Relaxed surfaces of Zn3ScGaO6 (R3m)

Miller indices refer to the conventional cell with roughly a = 3.3 Å, c = 41.8 Å. A slab's termination, or an adsorbate's site, needn't be the most stable one. Unless it was free, the lattice is the bulk crystal's, which may come from another functional.

A (10-11) slab (4 Ga, 24 O, 4 Sc and 12 Zn atoms), relaxed in r2SCAN with the first 22 atoms held:
44
Lattice="3.2562 0 0 -1.6281 13.7878 0 0 0 25.0768" pbc="T T F"
O 0 9.886 10.263
Zn 0 7.931 10.397
O 0 4.718 10.617
Ga 0 2.742 10.752
O 0 0.773 10.886
Sc 1.628 10.962 11.132
O 1.628 7.371 11.377
Zn 1.628 5.405 11.512
O 1.628 2.811 11.689
Zn 1.628 0.205 11.867
O 0 12.046 12
O 1.628 10.078 13.077
Zn 1.628 8.123 13.21
O 1.628 4.91 13.43
Ga 1.628 2.934 13.565
O 1.628 0.966 13.699
Sc 0 11.154 13.945
O 0 7.563 14.191
Zn 0 5.597 14.325
O 0 3.003 14.502
Zn 0 0.397 14.68
O 1.628 12.238 14.813
O 1.628 4.329 7.632
O 1.628 9.72 7.627
O 1.628 0.685 7.913
Zn 1.628 7.879 7.932
Ga 1.628 2.518 7.989
Sc 0 10.737 8.414
O 0 7.061 8.526
Zn 0 4.993 8.56
Zn 0 0.116 8.935
O 0 2.618 8.921
O 1.628 11.906 9.158
O 0 10.33 15.885
Zn 0 8.379 16.1
O 0 5.077 16.285
O 0 1.061 16.487
Ga 0 3.092 16.496
Sc 1.628 11.517 16.702
Zn 1.628 5.923 16.849
O 1.628 7.771 16.922
Zn 1.628 0.591 17.337
O 1.628 2.991 17.344
O 0 12.462 17.524

A (11-20) slab (7 Ga, 42 O, 7 Sc and 21 Zn atoms), relaxed in r2SCAN:
77
Lattice="5.6398 0 0 1.8799 13.7557 0 0 0 24.6685" pbc="T T F"
O 3.563 0.739 7.293
O 3.709 4.389 7.276
O 5.712 2.332 7.409
Ga 3.874 2.56 7.488
O 5.615 7.12 7.493
O 3.907 9.894 7.542
Zn 5.433 0.175 7.611
Zn 5.364 5.264 7.593
O 1.707 11.999 7.614
Sc 5.658 10.915 7.712
Zn 4.012 8.052 7.785
Zn 2.801 5.117 8.929
Zn 2.824 0.124 9.026
Ga 0.942 2.573 9.011
O 0.903 4.571 8.973
O 2.856 7.13 9.036
Zn 6.636 7.764 9.029
O 6.601 9.776 9.049
Sc 2.816 10.91 9.008
O 2.823 2.623 9.114
O 0.941 0.59 9.171
O 4.722 11.892 9.157
O 3.752 4.638 10.648
O 3.781 0.65 10.711
Ga 3.783 2.635 10.709
O 5.664 2.68 10.697
Zn 5.661 5.184 10.677
O 5.675 7.177 10.68
Zn 3.784 7.786 10.71
O 3.771 9.758 10.678
Sc 5.641 10.763 10.767
O 1.872 11.775 10.754
Zn 1.876 13.728 10.761
Zn 2.834 0.014 12.334
O 0.968 0.663 12.334
Ga 0.956 2.632 12.334
O 2.844 2.672 12.334
O 0.953 4.631 12.334
Zn 2.855 5.201 12.334
O 2.848 7.188 12.334
Zn 6.589 7.747 12.334
O 6.569 9.723 12.334
Sc 2.824 10.729 12.334
O 4.703 11.793 12.334
Sc 5.641 10.763 13.902
O 1.872 11.775 13.915
Zn 1.876 13.728 13.907
O 3.781 0.65 13.958
Ga 3.783 2.635 13.959
O 5.664 2.68 13.972
O 3.752 4.638 14.02
Zn 5.661 5.184 13.992
O 5.675 7.177 13.988
Zn 3.784 7.786 13.958
O 3.771 9.758 13.991
O 0.941 0.59 15.498
O 4.722 11.892 15.512
Zn 2.824 0.124 15.643
O 2.823 2.623 15.555
O 2.856 7.13 15.632
Zn 6.636 7.764 15.64
O 6.601 9.776 15.62
Ga 0.942 2.573 15.657
O 0.903 4.571 15.696
Zn 2.801 5.117 15.74
Sc 2.816 10.91 15.66
Zn 4.012 8.052 16.883
Sc 5.658 10.915 16.956
Zn 5.433 0.175 17.057
Zn 5.364 5.264 17.076
O 3.907 9.894 17.126
O 1.707 11.999 17.055
Ga 3.874 2.56 17.18
O 5.615 7.12 17.176
O 5.712 2.332 17.259
O 3.563 0.739 17.375
O 3.709 4.389 17.392

A (01-12) slab (8 Ga, 48 O, 8 Sc and 24 Zn atoms), relaxed in r2SCAN with the first 30 atoms held:
88
Lattice="6.5123 0 0 0 13.8836 0 0 0 26.7397" pbc="T T F"
Zn 0 4.413 11.26
Zn 3.256 4.413 11.26
O 0 6.365 11.527
O 3.256 6.365 11.527
Sc 0 9.932 12.014
Sc 3.256 9.932 12.014
O 0 13.506 12.503
O 3.256 13.506 12.503
Ga 0 1.578 12.77
Ga 3.256 1.578 12.77
O 0 3.539 13.038
O 3.256 3.539 13.038
O 1.628 10.817 13.084
O 4.884 10.817 13.084
Zn 1.628 12.751 13.348
Zn 4.884 12.751 13.348
Zn 0 6.731 13.474
Zn 3.256 6.731 13.474
O 1.628 1.455 13.702
O 4.884 1.455 13.702
O 0 8.672 13.739
O 3.256 8.672 13.739
Zn 1.628 4.031 14.054
Zn 4.884 4.031 14.054
O 1.628 5.983 14.321
O 4.884 5.983 14.321
Sc 1.628 9.55 14.808
Sc 4.884 9.55 14.808
O 1.628 13.124 15.297
O 4.884 13.124 15.297
O 0 5.168 7.531
O 3.256 3.674 7.966
Zn 0 7.108 8.087
Zn 1.695 4.653 8.17
Zn 4.817 4.653 8.17
Zn 3.256 7.723 8.238
O 3.256 9.585 8.255
O 0 9.197 8.445
O 1.774 6.736 8.789
O 4.738 6.736 8.789
Sc 1.585 10.145 9.286
Sc 4.927 10.145 9.286
O 1.642 0.207 9.61
O 4.87 0.207 9.61
Ga 1.657 2.01 10.021
Ga 4.856 2.01 10.021
O 1.588 3.881 10.22
O 4.924 3.881 10.22
O 0 11.249 10.264
O 3.256 11.23 10.355
Zn 3.256 13.217 10.367
Zn 0 13.278 10.37
Zn 1.628 7.052 10.676
Zn 4.885 7.052 10.676
O 0 1.846 10.958
O 3.256 1.903 10.986
O 1.628 9.028 11.009
O 4.884 9.028 11.009
Ga 1.628 1.214 15.577
Ga 4.884 1.214 15.577
O 1.628 3.153 15.885
O 4.884 3.153 15.885
O 0 10.458 15.942
O 3.256 10.458 15.942
Zn 0 12.405 16.057
Zn 3.256 12.405 16.057
Zn 1.628 6.342 16.291
Zn 4.884 6.342 16.291
O 0 1.081 16.534
O 3.256 1.081 16.534
O 1.628 8.296 16.498
O 4.885 8.296 16.498
Zn 0 3.89 16.606
Zn 3.256 3.89 16.608
O 0 5.669 17.084
O 3.256 5.669 17.084
Sc 0 9.168 17.52
Sc 3.256 9.168 17.519
O 0 12.646 18.18
O 3.256 12.646 18.18
Ga 0 0.68 18.398
Ga 3.256 0.68 18.398
O 1.628 9.898 18.587
O 4.884 9.898 18.587
Zn 1.628 11.735 18.602
Zn 4.884 11.735 18.602
O 1.628 1.09 19.034
O 4.884 1.09 19.034

A (11-23) slab (7 Ga, 42 O, 7 Sc and 21 Zn atoms), relaxed in r2SCAN with the first 29 atoms held:
77
Lattice="5.6398 0 0 -0.94 13.8518 0 0 0 25.986" pbc="T T F"
O 3.76 9.33 10.987
Sc 0 10.337 11.107
O 1.88 11.352 11.227
O 0.94 0.068 11.531
Zn 1.88 13.29 11.456
Ga 0.94 2.028 11.763
O 2.82 2.033 11.763
O 0.94 3.994 11.995
Zn 2.82 4.615 12.069
O 2.82 6.571 12.3
Zn 0.94 7.193 12.374
O 0.94 9.138 12.604
Sc 2.82 10.146 12.723
O 4.7 11.161 12.844
Zn 4.7 13.099 13.073
O 2.82 13.729 13.148
O 0 1.841 13.38
Ga 3.76 1.836 13.379
O 3.76 3.803 13.612
Zn 0 4.423 13.686
O 0 6.38 13.917
Zn 3.76 7.001 13.991
O 3.76 8.947 14.221
Sc 0 9.954 14.34
O 1.88 10.97 14.46
Zn 1.88 12.908 14.69
O 0 13.537 14.764
Ga 0.94 1.645 14.996
O 2.82 1.65 14.997
O 0.204 8.099 7.463
Zn 4.039 7.788 7.861
O 3.72 9.673 7.916
Sc 0.051 10.161 8.019
O 1.552 11.594 8.06
O 0.875 0.615 8.22
Zn 1.507 13.412 8.413
O 2.9 2.655 8.508
Ga 1.06 2.407 8.595
O 0.787 4.254 8.607
Zn 2.669 4.74 8.892
O 2.921 6.713 8.979
Zn 1.08 7.489 9.063
Sc 2.815 10.615 9.412
O 1.037 9.415 9.615
O 4.725 11.53 9.617
Zn 4.658 13.494 9.74
O 3.681 0.229 9.819
Ga 3.754 2.211 10.068
O -0.021 2.193 10.191
Zn -0.005 4.765 10.34
O 3.77 4.208 10.442
O 0.061 6.722 10.641
Zn 3.812 7.38 10.747
O 0.921 3.601 15.327
Zn 2.806 4.214 15.261
O 2.834 6.168 15.552
Zn 0.955 6.718 15.616
O 0.937 8.715 15.846
Sc 2.808 9.772 16.006
O 4.701 10.827 16.103
Zn 4.662 12.78 16.333
O 2.758 13.292 16.44
O -0.062 1.42 16.579
Ga 3.721 1.383 16.629
O 3.715 3.495 16.921
Zn 4.043 6.773 16.913
Zn -0.027 4.03 17.065
O 0.056 5.942 17.164
O 3.883 8.586 17.36
Sc -0.009 9.583 17.352
O 1.697 10.617 17.623
Zn 1.562 12.475 17.718
Ga 0.919 1.166 18.186
O 2.786 1.312 18.22
O -0.163 13.194 18.163
Zn 2.486 3.324 18.285
O 0.701 2.972 18.694
